Relaxed structures from a DFT study of interstitial O at the coincidence interface of RhAl(110) with O-terminated α-quartz SiO2(0001)

They can include metastable forms and reference structures, such as a clean host or a free molecule. Learned potentials proposed many of the starting structures, and made any amorphous part.

A periodic cell (Al61O73Rh61Si30), relaxed in r2SCAN with the first 38 atoms held:
225
Lattice="0 8.4245 0 -14.8926 0 0 0.5693 0.2004 23.4122" pbc="T T T"
Al -10.177 3.389 0.026
Al -4.3 7.672 0.021
Rh -2.67 1.131 0.125
Al -13.15 7.569 0.123
Rh -14.691 1.071 0.217
Rh -8.863 1.084 0.192
Rh -11.723 1.167 0.22
Rh -5.828 1.233 0.186
Rh -11.788 5.259 0.218
Rh -14.634 5.407 0.199
Rh -8.808 5.444 0.193
Rh -5.75 5.397 0.224
Rh -2.781 5.425 0.198
Si -7.641 7.001 20.704
Si -2.621 7.114 20.727
Si -10.2 2.523 20.787
Si -0.187 2.791 20.788
Si -5.125 2.963 20.756
Si -12.622 6.789 20.821
O -1.437 8.027 21.31
O -3.936 3.695 21.536
O -11.61 2.44 21.59
O -14.025 6.661 21.62
O -8.972 6.839 21.62
O -6.437 7.47 21.654
O -1.427 2.673 21.831
O -6.325 2.757 21.832
O -9.073 2.814 21.922
O -14.063 3.468 21.922
O -3.625 6.866 21.979
O -11.574 7.216 22.04
Al -0.347 7.653 22.608
Al -12.498 3.417 22.828
Al -9.851 7.687 22.899
Al -3.614 3.521 23.243
Al -6.742 3.625 23.315
Al -0.682 3.595 23.274
Al -6.664 7.776 23.361
Al -1.287 1.243 2.142
Al -7.277 1.262 2.136
Al -4.256 1.271 2.082
Rh -2.77 3.342 2.109
Rh -14.691 3.367 2.127
Al -7.254 5.486 2.129
Al -1.296 5.473 2.116
Al -13.204 1.263 2.169
Al -10.226 1.252 2.175
Rh -11.706 3.348 2.185
Rh -8.718 3.376 2.159
Rh -5.758 3.373 2.156
Al -13.2 5.452 2.193
Al -10.231 5.48 2.168
Al -4.262 5.47 2.151
Rh -14.704 7.543 2.187
Rh -11.682 7.568 2.183
Rh -8.73 7.582 2.187
Rh -5.757 7.599 2.16
Rh -2.789 7.598 2.161
Rh -2.781 1.279 4.245
Al -13.204 3.365 4.214
Al -10.225 3.374 4.226
Al -7.233 3.378 4.228
Al -4.267 3.367 4.193
Al -1.283 3.368 4.18
Rh -2.779 5.466 4.239
Al -13.202 7.578 4.206
Al -10.204 7.584 4.25
Al -7.254 7.59 4.219
Al -4.257 7.592 4.204
Al -1.301 7.576 4.217
Rh -14.691 1.259 4.251
Rh -11.708 1.267 4.286
Rh -8.732 1.287 4.28
Rh -5.756 1.273 4.255
Rh -14.696 5.473 4.271
Rh -11.708 5.482 4.282
Rh -8.726 5.479 4.28
Rh -5.756 5.493 4.263
Al -1.29 1.262 6.349
Rh -14.691 3.375 6.306
Rh -11.713 3.384 6.336
Rh -8.732 3.379 6.348
Rh -5.754 3.385 6.336
Rh -2.782 3.373 6.296
Rh -14.686 7.586 6.313
Rh -11.72 7.598 6.334
Rh -8.723 7.613 6.345
Rh -5.759 7.597 6.329
Rh -2.784 7.585 6.302
Al -13.203 1.27 6.369
Al -10.213 1.279 6.399
Al -7.239 1.276 6.393
Al -4.272 1.27 6.358
Al -13.2 5.484 6.385
Al -10.223 5.487 6.379
Al -7.238 5.491 6.382
Al -4.262 5.482 6.364
Al -1.297 5.48 6.363
Rh -2.772 1.235 8.384
Rh -14.675 1.258 8.418
Rh -11.721 1.297 8.435
Al -1.29 3.35 8.369
Al -13.215 3.393 8.425
Al -7.244 3.378 8.445
Al -4.271 3.379 8.427
Rh -8.723 5.53 8.366
Rh -2.785 5.483 8.387
Rh 0.199 5.492 8.42
Al -10.268 7.606 8.422
Al -4.307 7.578 8.432
Al -1.243 7.598 8.417
Rh -8.726 1.27 8.478
Rh -5.737 1.273 8.454
Al -10.235 3.394 8.463
Rh -11.706 5.485 8.452
Rh -5.759 5.497 8.467
Al -13.23 7.585 8.452
Al -7.191 7.61 8.503
Rh 0.114 3.401 10.332
Rh -8.787 7.589 10.336
Rh -11.777 3.324 10.41
Rh -8.753 3.343 10.369
Rh -5.73 3.297 10.432
Rh -2.799 3.435 10.356
Rh -2.729 7.485 10.358
Rh -11.791 7.569 10.373
Rh 0.166 7.461 10.484
Rh -5.671 7.595 10.547
Al -4.072 1.235 10.706
Al -13.317 1.262 10.729
Al -10.267 1.32 10.658
Rh -1.349 1.259 10.682
Al -7.035 5.54 10.748
Al -7.208 1.271 10.843
Al -13.283 5.441 10.793
Al -1.317 5.397 10.833
Al -4.169 5.524 10.943
Al -10.49 5.53 11.002
O -8.756 5.484 11.024
O -9.859 0.332 12.091
O -12.809 4.448 12.242
O -6.765 4.511 12.184
O -13.304 1.435 12.465
O -7.589 1.449 12.569
O -4.057 1.416 12.56
Al -1.764 7.439 12.575
Al -3.884 3.244 12.675
O -1.377 5.632 12.719
O -10.727 5.844 12.707
O -4.396 5.131 12.783
O -5.452 7.607 12.806
O -0.215 8.035 13.011
Si -8.766 0.602 13.281
Si -11.706 4.797 13.414
Si -4.485 0.176 13.536
Si -5.88 4.829 13.473
Si -13.926 0.532 13.623
O -2.447 3.33 13.602
O -10.838 3.519 13.927
O -8.156 7.655 13.898
Si -1.565 4.593 13.976
O -2.982 7.803 13.996
O -5.307 3.351 14.054
O -12.762 8.01 14.246
O -9.536 1.329 14.508
O -0.175 4.017 14.548
O -6.737 5.542 14.63
O -12.451 5.402 14.71
O 0.31 1.399 14.823
O -4.905 0.921 14.918
Si -10.297 2.597 15.135
O -2.263 5.513 15.123
Si -7.7 6.778 15.159
Si -5.303 2.403 15.423
Si -12.71 6.847 15.36
Si -2.787 6.976 15.483
Si -0.138 2.746 15.559
O -11.578 2.186 16.039
O -6.774 2.427 16.02
O -9.043 6.337 15.96
O -9.239 3.315 16.145
O -14.149 6.798 16.085
O -4.241 6.906 16.116
O -1.592 2.537 16.231
O -6.782 7.562 16.241
O -4.197 3.023 16.408
O -11.548 7.148 16.43
O -1.707 7.707 16.422
O -13.986 3.106 16.721
Si -7.909 3.018 17.013
Si -10.079 6.951 17.054
Si -5.447 7.343 17.117
Si -12.495 2.796 17.216
Si -2.798 2.903 17.225
Si -0.321 7.276 17.177
O -7.398 4.406 17.643
O -9.608 8.402 17.577
O -5.102 0.32 17.84
O -11.913 4.181 17.789
O -2.513 4.302 17.98
O 0.226 8.557 17.989
O -8.117 1.974 18.221
O -0.555 6.042 18.183
O -5.579 6.159 18.196
O -2.929 1.729 18.319
O -12.569 1.716 18.413
O -10.161 5.998 18.365
Si -8.862 0.678 18.823
Si -6.466 4.972 18.837
Si -4.03 0.751 18.982
Si -11.088 4.846 18.999
Si -1.421 4.946 18.984
Si -13.613 0.694 19.077
O -5.54 3.796 19.423
O -0.446 3.777 19.546
O -3.305 7.823 19.455
O -7.828 8.072 19.494
O -10.18 3.743 19.726
O -12.726 7.931 19.703
O -9.898 1.151 19.982
O -7.361 5.555 20.036
O -12.123 5.437 20.111
O -4.727 1.477 20.226
O -2.119 5.658 20.235
O 0.452 1.426 20.254

A periodic cell (Al61O73Rh61Si30), relaxed in r2SCAN with the first 38 atoms held:
225
Lattice="0 8.4245 0 -14.8926 0 0 0.5693 0.2004 23.4122" pbc="T T T"
Al -10.177 3.389 0.026
Al -4.3 7.672 0.021
Rh -2.67 1.131 0.125
Al -13.15 7.569 0.123
Rh -14.691 1.071 0.217
Rh -8.863 1.084 0.192
Rh -11.723 1.167 0.22
Rh -5.828 1.233 0.186
Rh -11.788 5.259 0.218
Rh -14.634 5.407 0.199
Rh -8.808 5.444 0.193
Rh -5.75 5.397 0.224
Rh -2.781 5.425 0.198
Si -7.641 7.001 20.704
Si -2.621 7.114 20.727
Si -10.2 2.523 20.787
Si -0.187 2.791 20.788
Si -5.125 2.963 20.756
Si -12.622 6.789 20.821
O -1.437 8.027 21.31
O -3.936 3.695 21.536
O -11.61 2.44 21.59
O -14.025 6.661 21.62
O -8.972 6.839 21.62
O -6.437 7.47 21.654
O -1.427 2.673 21.831
O -6.325 2.757 21.832
O -9.073 2.814 21.922
O -14.063 3.468 21.922
O -3.625 6.866 21.979
O -11.574 7.216 22.04
Al -0.347 7.653 22.608
Al -12.498 3.417 22.828
Al -9.851 7.687 22.899
Al -3.614 3.521 23.243
Al -6.742 3.625 23.315
Al -0.682 3.595 23.274
Al -6.664 7.776 23.361
Al -1.282 1.237 2.142
Al -7.27 1.258 2.137
Al -4.251 1.266 2.081
Rh -2.763 3.337 2.108
Rh -14.683 3.363 2.123
Al -7.247 5.482 2.128
Al -1.291 5.467 2.114
Al -10.217 1.248 2.172
Al -13.197 1.259 2.167
Rh -11.697 3.345 2.182
Rh -8.709 3.373 2.157
Rh -5.75 3.368 2.155
Al -13.192 5.448 2.191
Al -10.224 5.476 2.166
Al -4.257 5.465 2.152
Rh -14.695 7.538 2.186
Rh -11.671 7.564 2.178
Rh -8.721 7.58 2.184
Rh -5.749 7.595 2.16
Rh -2.782 7.593 2.16
Rh -14.676 1.251 4.243
Rh -2.772 1.269 4.245
Al -13.188 3.359 4.21
Al -10.209 3.369 4.219
Al -7.218 3.371 4.227
Al -4.257 3.358 4.193
Al -1.271 3.357 4.176
Rh -2.766 5.456 4.238
Al -13.183 7.571 4.201
Al -10.187 7.578 4.246
Al -7.241 7.584 4.218
Al -4.247 7.582 4.205
Al -1.287 7.567 4.215
Rh -11.688 1.26 4.275
Rh -8.715 1.282 4.278
Rh -5.743 1.263 4.255
Rh -14.683 5.465 4.264
Rh -11.691 5.476 4.276
Rh -8.712 5.474 4.274
Rh -5.745 5.484 4.263
Al -1.277 1.246 6.335
Al -13.158 1.261 6.343
Rh -14.672 3.361 6.296
Rh -11.684 3.379 6.327
Rh -8.715 3.383 6.34
Rh -5.738 3.375 6.339
Rh -2.768 3.354 6.294
Rh -14.659 7.58 6.302
Rh -11.689 7.584 6.33
Rh -8.703 7.593 6.347
Rh -5.748 7.581 6.329
Rh -2.768 7.569 6.3
Al -10.191 1.269 6.391
Al -7.215 1.266 6.392
Al -4.259 1.255 6.371
Al -13.178 5.475 6.369
Al -10.195 5.48 6.385
Al -7.226 5.482 6.389
Al -4.253 5.466 6.36
Al -1.275 5.465 6.353
Rh -14.636 1.24 8.367
Rh -2.745 1.223 8.395
Rh -11.68 1.28 8.421
Al -1.281 3.339 8.367
Al -13.181 3.374 8.403
Al -7.243 3.373 8.431
Al -4.237 3.355 8.436
Rh -14.656 5.481 8.39
Rh -11.685 5.469 8.445
Rh -8.707 5.506 8.444
Rh -2.767 5.453 8.367
Al -13.18 7.571 8.449
Al -10.217 7.591 8.435
Al -4.304 7.571 8.421
Al -1.216 7.569 8.398
Rh -8.704 1.266 8.451
Rh -5.728 1.254 8.457
Al -10.196 3.379 8.473
Rh -5.744 5.486 8.467
Al -7.2 7.603 8.517
Rh 0.133 3.438 10.304
Rh -2.737 7.366 10.277
Rh -11.753 3.281 10.389
Rh -8.697 3.347 10.392
Rh -5.726 3.302 10.386
Rh -2.773 3.426 10.396
Rh -8.765 7.547 10.4
Rh -11.724 7.561 10.378
Rh 0.214 7.424 10.463
Rh -5.682 7.607 10.537
Rh -1.186 1.285 10.598
Al -13.289 1.247 10.693
Al -10.243 1.318 10.682
Al -13.172 5.449 10.742
Al -7.253 5.56 10.67
Al -4.032 1.206 10.82
Al -10.173 5.469 10.754
Al -4.29 5.468 10.821
Al -7.185 1.258 10.895
Al -1.3 5.406 10.852
O -2.529 0.369 11.765
O -9.841 0.337 12.126
O -12.628 4.489 12.168
O -7.162 4.732 12.25
O -13.381 1.479 12.422
O -10.388 5.715 12.487
O -7.576 1.48 12.617
O -4.41 1.54 12.611
Al -4.096 3.309 12.689
O -4.641 5.107 12.661
O -1.529 5.708 12.727
Al -1.777 7.522 12.753
O -5.453 7.593 12.833
O -0.143 7.946 13.025
Si -8.765 0.641 13.32
Si -11.492 4.865 13.29
Si -6.108 4.895 13.44
O -2.602 3.387 13.529
Si -4.594 0.237 13.59
Si -13.953 0.58 13.606
O -10.753 3.579 13.938
Si -1.711 4.627 13.959
O -8.16 7.708 13.959
O -5.496 3.431 14.064
O -3.057 7.865 14.089
O -12.737 8.192 14.308
O -9.544 1.365 14.544
O -0.303 4.063 14.504
O -12.256 5.611 14.505
O 0.176 1.444 14.744
O -6.792 5.595 14.713
O -5.006 0.974 14.977
O -2.425 5.514 15.119
Si -10.317 2.631 15.159
Si -7.757 6.82 15.224
Si -12.681 6.93 15.308
Si -5.411 2.475 15.43
Si -0.23 2.786 15.512
Si -2.868 6.993 15.539
O -11.651 2.233 15.986
O -9.122 6.363 15.972
O -14.144 6.757 15.987
O -6.864 2.452 16.06
O -1.682 2.575 16.187
O -9.319 3.328 16.239
O -4.301 6.968 16.2
O -6.865 7.586 16.339
O -4.277 3.1 16.387
O -1.701 7.657 16.421
O -11.609 7.186 16.481
O -14.051 3.127 16.658
Si -7.972 3.039 17.076
Si -10.136 6.972 17.085
Si -0.292 7.215 17.126
Si -12.565 2.814 17.179
Si -2.877 2.935 17.201
Si -5.519 7.369 17.194
O -9.647 8.416 17.605
O -7.449 4.428 17.688
O -11.984 4.189 17.785
O -5.185 0.34 17.923
O -2.55 4.309 17.985
O 0.248 8.487 17.959
O -0.521 5.971 18.12
O -5.609 6.163 18.249
O -2.995 1.737 18.268
O -8.142 1.984 18.279
O -12.622 1.716 18.36
O -10.208 5.994 18.376
Si -8.879 0.672 18.847
Si -6.488 4.963 18.87
Si -4.048 0.756 18.999
Si -11.132 4.83 18.992
Si -1.423 4.934 18.964
Si -13.628 0.676 19.056
O -5.553 3.774 19.415
O -0.461 3.764 19.539
O -3.298 7.835 19.453
O -7.836 8.05 19.48
O -10.212 3.719 19.697
O -12.719 7.939 19.707
O -9.906 1.129 20.018
O -12.145 5.424 20.12
O -7.367 5.532 20.084
O 0.433 1.423 20.224
O -2.1 5.676 20.209
O -4.698 1.476 20.268

A periodic cell (Al61O73Rh61Si30), relaxed in r2SCAN with the first 38 atoms held:
225
Lattice="0 8.4245 0 -14.8926 0 0 0.5693 0.2004 23.4122" pbc="T T T"
Al -10.177 3.389 0.026
Al -4.3 7.672 0.021
Rh -2.67 1.131 0.125
Al -13.15 7.569 0.123
Rh -14.691 1.071 0.217
Rh -8.863 1.084 0.192
Rh -11.723 1.167 0.22
Rh -5.828 1.233 0.186
Rh -11.788 5.259 0.218
Rh -14.634 5.407 0.199
Rh -8.808 5.444 0.193
Rh -5.75 5.397 0.224
Rh -2.781 5.425 0.198
Si -7.641 7.001 20.704
Si -2.621 7.114 20.727
Si -10.2 2.523 20.787
Si -0.187 2.791 20.788
Si -5.125 2.963 20.756
Si -12.622 6.789 20.821
O -1.437 8.027 21.31
O -3.936 3.695 21.536
O -11.61 2.44 21.59
O -14.025 6.661 21.62
O -8.972 6.839 21.62
O -6.437 7.47 21.654
O -1.427 2.673 21.831
O -6.325 2.757 21.832
O -9.073 2.814 21.922
O -14.063 3.468 21.922
O -3.625 6.866 21.979
O -11.574 7.216 22.04
Al -0.347 7.653 22.608
Al -12.498 3.417 22.828
Al -9.851 7.687 22.899
Al -3.614 3.521 23.243
Al -6.742 3.625 23.315
Al -0.682 3.595 23.274
Al -6.664 7.776 23.361
Al -1.285 1.241 2.143
Al -7.281 1.259 2.133
Al -4.254 1.268 2.08
Rh -2.767 3.34 2.107
Rh -14.689 3.365 2.128
Rh -5.759 3.369 2.147
Al -7.257 5.484 2.125
Al -4.26 5.468 2.148
Al -1.293 5.471 2.115
Al -10.23 1.25 2.175
Al -13.204 1.261 2.172
Rh -11.71 3.347 2.186
Rh -8.722 3.374 2.156
Al -13.199 5.451 2.197
Al -10.237 5.478 2.167
Rh -14.703 7.542 2.19
Rh -11.686 7.567 2.185
Rh -8.736 7.581 2.183
Rh -5.758 7.597 2.153
Rh -2.787 7.596 2.16
Rh -5.758 1.268 4.239
Rh -2.778 1.278 4.243
Al -13.204 3.363 4.223
Al -10.233 3.371 4.223
Al -7.237 3.375 4.216
Al -4.267 3.364 4.185
Al -1.276 3.365 4.178
Rh -5.759 5.488 4.243
Rh -2.774 5.464 4.236
Al -13.2 7.576 4.216
Al -7.26 7.587 4.211
Al -4.258 7.589 4.199
Al -1.297 7.574 4.22
Rh -14.689 1.257 4.257
Rh -11.711 1.264 4.29
Rh -8.738 1.284 4.276
Rh -14.696 5.472 4.276
Rh -11.709 5.48 4.288
Rh -8.734 5.478 4.271
Al -10.21 7.582 4.251
Al -4.282 1.266 6.348
Rh -14.692 3.373 6.319
Rh -11.713 3.383 6.343
Rh -8.744 3.384 6.332
Rh -5.758 3.372 6.3
Rh -2.77 3.368 6.284
Al -4.261 5.481 6.335
Rh -14.685 7.585 6.325
Rh -11.716 7.589 6.345
Rh -8.732 7.6 6.344
Rh -5.769 7.598 6.303
Rh -2.781 7.59 6.297
Al -13.197 1.265 6.384
Al -10.221 1.273 6.4
Al -7.241 1.272 6.378
Al -1.285 1.261 6.354
Al -13.203 5.481 6.389
Al -10.217 5.484 6.402
Al -7.254 5.487 6.36
Al -1.296 5.481 6.372
Rh -5.755 5.469 8.323
Rh -2.774 1.235 8.382
Rh -14.677 1.256 8.435
Rh -11.705 1.283 8.441
Rh -5.757 1.279 8.421
Al -13.214 3.377 8.436
Al -7.282 3.366 8.414
Al -4.226 3.365 8.374
Al -1.304 3.353 8.4
Rh -8.711 5.507 8.441
Rh -2.79 5.494 8.376
Rh 0.202 5.49 8.433
Al -10.242 7.585 8.446
Al -4.317 7.585 8.409
Al -1.244 7.592 8.435
Rh -8.738 1.267 8.456
Al -10.223 3.388 8.473
Rh -11.719 5.473 8.465
Al -13.218 7.587 8.473
Al -7.229 7.606 8.489
Rh -5.679 3.335 10.313
Rh 0.115 3.411 10.348
Rh -11.766 3.278 10.407
Rh -8.732 3.373 10.396
Rh -2.835 3.503 10.403
Rh -8.761 7.537 10.397
Rh -2.769 7.502 10.371
Rh -11.761 7.572 10.393
Rh 0.172 7.476 10.502
Rh -5.718 7.804 10.48
O -5.77 5.501 10.611
Al -13.307 1.254 10.735
Al -10.244 1.3 10.713
Al -4.119 1.286 10.695
Rh -1.387 1.289 10.681
Al -10.239 5.496 10.75
Al -1.308 5.429 10.812
Al -13.216 5.452 10.765
Al -7.136 1.372 10.899
Al -7.493 5.517 11.031
Al -4.137 5.671 11.265
O -9.762 0.298 12.125
O -12.659 4.48 12.185
O -13.365 1.483 12.464
O -10.426 5.7 12.494
O -7.508 1.444 12.635
O -4.118 1.421 12.565
O -7.311 4.736 12.592
Al -1.752 7.478 12.573
Al -4.068 3.235 12.74
O -1.439 5.647 12.707
O -5.385 7.541 12.744
O -4.619 5.055 12.918
O -0.18 7.988 13.037
Si -8.687 0.584 13.329
Si -11.499 4.815 13.3
Si -4.499 0.153 13.523
Si -13.935 0.553 13.627
O -2.556 3.358 13.552
Si -6.111 4.79 13.624
O -10.739 3.512 13.903
Si -1.636 4.59 13.949
O -8.07 7.649 13.976
O -2.984 7.819 14.002
O -5.507 3.267 14.085
O -12.726 8.095 14.256
O -9.494 1.309 14.537
O -0.236 4.003 14.489
O -12.227 5.526 14.558
O 0.269 1.396 14.823
O -4.966 0.868 14.907
O -6.664 5.561 14.922
Si -10.259 2.592 15.135
O -2.325 5.497 15.111
Si -7.686 6.802 15.285
Si -12.652 6.878 15.311
Si -5.365 2.334 15.456
Si -0.159 2.761 15.535
Si -2.792 6.979 15.485
O -11.573 2.21 16.006
O -9.067 6.366 16.012
O -14.105 6.723 16.01
O -6.796 2.338 16.133
O -1.605 2.556 16.221
O -9.229 3.311 16.173
O -4.229 6.958 16.158
O -4.211 2.983 16.371
O -6.814 7.629 16.37
O -1.654 7.675 16.38
O -11.568 7.182 16.461
O -13.979 3.144 16.664
Si -7.922 3.016 17.072
Si -10.107 6.982 17.095
Si -0.266 7.222 17.119
Si -12.498 2.81 17.184
Si -2.818 2.909 17.211
Si -5.439 7.368 17.168
O -9.632 8.434 17.605
O -7.394 4.415 17.66
O -11.915 4.189 17.776
O -5.096 0.35 17.876
O 0.282 8.5 17.941
O -2.535 4.312 17.964
O -0.528 5.998 18.133
O -5.554 6.163 18.227
O -2.922 1.749 18.322
O -8.157 2.013 18.308
O -12.585 1.723 18.375
O -10.189 6.022 18.401
Si -6.455 4.976 18.848
Si -8.877 0.684 18.858
Si -4.009 0.769 19.001
Si -11.105 4.845 19.003
Si -1.423 4.942 18.961
Si -13.608 0.686 19.052
O -5.536 3.785 19.418
O -0.461 3.773 19.543
O -3.291 7.834 19.455
O -7.831 8.069 19.495
O -10.193 3.735 19.717
O -12.714 7.943 19.712
O -9.917 1.128 20.022
O -7.354 5.552 20.047
O -12.144 5.426 20.115
O 0.438 1.429 20.214
O -2.11 5.672 20.209
O -4.704 1.478 20.254

A slab (Al61O73Rh61Si30, net moment 1.9 μB), relaxed in r2SCAN with the first 38 atoms held:
225
Lattice="0 8.4245 0 -14.8926 0 0 0 0 36.87" pbc="T T F"
Si -5.125 2.963 15.341
Si -7.641 7.001 15.289
Si -2.621 7.114 15.312
Si -10.2 2.523 15.372
Si -0.187 2.791 15.373
Si -12.622 6.789 15.406
O -1.437 8.027 15.895
O -3.936 3.695 16.121
O -11.61 2.44 16.175
O -14.025 6.661 16.205
O -8.972 6.839 16.205
O -6.437 7.47 16.239
O -1.427 2.673 16.416
O -6.325 2.757 16.416
O -9.073 2.814 16.507
O -14.063 3.468 16.507
O -3.625 6.866 16.564
O -11.574 7.216 16.624
Al -0.347 7.653 17.193
Al -12.498 3.417 17.413
Al -9.851 7.687 17.483
Al -3.614 3.521 17.828
Al -6.742 3.625 17.899
Al -0.682 3.595 17.859
Al -6.664 7.776 17.946
Al -9.608 3.59 18.023
Al -3.731 7.873 18.018
Rh -2.101 1.332 18.122
Al -12.581 7.77 18.12
Rh -14.122 1.272 18.214
Rh -8.294 1.284 18.189
Rh -11.154 1.368 18.217
Rh -5.258 1.433 18.183
Rh -11.219 5.459 18.215
Rh -14.065 5.607 18.196
Rh -8.239 5.644 18.19
Rh -5.18 5.597 18.221
Rh -2.212 5.625 18.195
O -2.749 1.042 6.499
O -8.44 1.499 6.645
O -6.136 5.409 6.628
O -11.154 5.582 6.606
O -4.102 1.054 6.682
O -13.624 1.512 6.815
O -1.945 4.701 6.778
O -10.154 6.41 7.567
O -5.234 6.354 7.576
O -12.614 2.353 7.748
O -7.538 2.224 7.769
Si -8.527 0.997 8.18
Si -3.43 1.279 8.244
Si -6.11 5.149 8.224
Si -11.075 5.219 8.18
Si -2.045 4.264 8.331
Si -13.467 1.124 8.382
O -2.78 2.786 8.407
O -10.401 3.881 8.716
O -7.963 8.016 8.658
O -12.764 8.185 8.821
O -2.747 8.321 8.807
O -5.372 3.909 8.883
O -9.789 1.351 9.118
O -0.625 3.973 9.095
O -2.641 5.585 9.11
O -4.756 1.387 9.22
O -7.347 5.526 9.182
O -12.265 5.624 9.19
O -14.658 1.446 9.415
Si -10.3 2.715 9.815
Si -7.879 6.906 9.822
Si -2.874 7.041 9.807
Si -12.751 6.986 9.907
Si -5.294 2.707 9.957
Si -0.334 2.789 10.14
O -11.739 2.402 10.496
O -9.327 6.581 10.476
O -14.214 6.783 10.521
O -4.344 6.966 10.496
O -6.757 2.419 10.594
O -1.681 2.394 10.93
O -9.271 3.175 10.969
O -1.808 7.322 11.014
O -6.887 7.451 10.974
O -4.261 3.161 11.122
O -11.75 7.338 11.13
O -14.118 3.274 11.21
Si -5.421 7.315 11.644
Si -12.656 2.884 11.743
Si -7.829 2.985 11.664
Si -10.259 7.104 11.69
Si -0.361 7.159 11.69
Si -2.863 2.931 11.886
O -9.689 0.086 12.223
O -7.355 4.411 12.238
O -5.078 0.289 12.392
O -12.022 4.199 12.415
O -14.749 0.049 12.515
O -2.446 4.347 12.543
O -12.723 1.697 12.84
O -0.383 5.97 12.782
O -5.463 6.131 12.751
O -7.978 1.952 12.901
O -10.267 6.045 12.926
O -3.006 1.811 13.031
Si -8.834 0.705 13.44
Si -6.4 4.995 13.406
Si -13.698 0.651 13.589
Si -4.081 0.746 13.585
Si -11.129 4.848 13.581
Si -1.36 4.96 13.559
O -5.506 3.806 14.016
O -0.426 3.776 14.144
O -3.325 7.839 14.069
O -7.843 8.046 14.074
O -10.203 3.737 14.289
O -12.767 7.931 14.273
O -9.878 1.15 14.602
O -7.311 5.573 14.606
O -12.121 5.423 14.739
O -14.468 1.421 14.796
O -4.811 1.446 14.836
O -2.077 5.683 14.8
Al -0.718 1.443 20.143
Al -6.706 1.459 20.133
Al -3.685 1.47 20.082
Rh -2.199 3.541 20.118
Rh -14.126 3.568 20.134
Al -6.683 5.681 20.123
Al -3.691 5.668 20.148
Al -0.728 5.673 20.113
Al -9.661 1.449 20.172
Al -12.637 1.462 20.168
Rh -11.142 3.543 20.186
Rh -8.149 3.573 20.157
Rh -5.185 3.569 20.157
Al -12.632 5.651 20.188
Al -9.665 5.677 20.159
Rh -14.136 7.744 20.19
Rh -11.118 7.77 20.184
Rh -8.162 7.779 20.183
Rh -5.186 7.797 20.16
Rh -2.22 7.801 20.171
Al -12.637 3.562 22.226
Al -9.661 3.568 22.225
Al -6.66 3.571 22.226
Al -3.695 3.566 22.207
Al -0.712 3.565 22.197
Rh -2.208 5.667 22.247
Al -12.634 7.777 22.218
Al -9.637 7.78 22.244
Al -6.684 7.788 22.221
Al -3.688 7.792 22.212
Al -0.728 7.779 22.229
Rh -14.123 1.458 22.257
Rh -11.144 1.461 22.294
Rh -8.164 1.481 22.273
Rh -5.181 1.465 22.256
Rh -2.209 1.481 22.265
Rh -14.131 5.673 22.271
Rh -11.139 5.677 22.269
Rh -8.158 5.672 22.271
Rh -5.186 5.691 22.258
Rh -14.122 3.572 24.334
Rh -11.143 3.592 24.348
Rh -8.166 3.575 24.349
Rh -5.185 3.579 24.338
Rh -2.206 3.583 24.339
Al -3.698 5.677 24.345
Rh -14.122 7.79 24.336
Rh -11.138 7.771 24.344
Rh -5.189 7.791 24.348
Rh -2.214 7.785 24.336
Al -12.64 1.468 24.374
Al -9.66 1.471 24.37
Al -6.67 1.473 24.363
Al -3.691 1.476 24.365
Al -0.71 1.469 24.359
Al -12.633 5.679 24.353
Al -9.648 5.679 24.363
Al -6.677 5.682 24.354
Al -0.721 5.68 24.353
Rh -8.16 7.794 24.354
Rh -14.115 1.454 26.448
Rh -11.135 1.472 26.406
Rh -8.171 1.469 26.433
Rh -5.189 1.502 26.437
Rh -2.187 1.474 26.425
Rh -14.115 5.694 26.394
Rh -11.136 5.678 26.425
Rh -8.159 5.684 26.425
Rh -5.195 5.653 26.419
Rh -2.218 5.674 26.412
Al -12.61 7.799 26.45
Al -3.721 7.794 26.448
Al -12.64 3.566 26.475
Al -9.652 3.571 26.483
Al -6.701 3.574 26.468
Al -3.694 3.572 26.48
Al -0.697 3.56 26.461
Al -9.656 7.793 26.48
Al -6.673 7.791 26.482
Al -0.718 7.805 26.467
Rh -8.159 3.561 28.483
Rh -14.136 3.669 28.451
Rh -11.144 3.655 28.456
Rh -2.22 3.661 28.523
Rh -14.102 7.685 28.458
Rh -11.151 7.694 28.457
Rh -2.215 7.696 28.469
Rh -8.17 7.798 28.476
Rh -5.196 7.8 28.46
Al -3.578 1.402 28.557
Rh -5.198 3.561 28.555
Al -12.62 5.663 28.623
Al -9.651 5.678 28.616
Al -6.679 5.691 28.648
Al -3.743 5.737 28.564
Al -0.71 5.67 28.6
Al -9.666 1.46 28.679
Al -6.677 1.458 28.652
Al -12.828 1.474 28.764
Rh -0.669 1.495 28.846
O -11.228 1.494 29.578
Al -0.703 8.121 30.336
Al -3.681 3.571 30.367
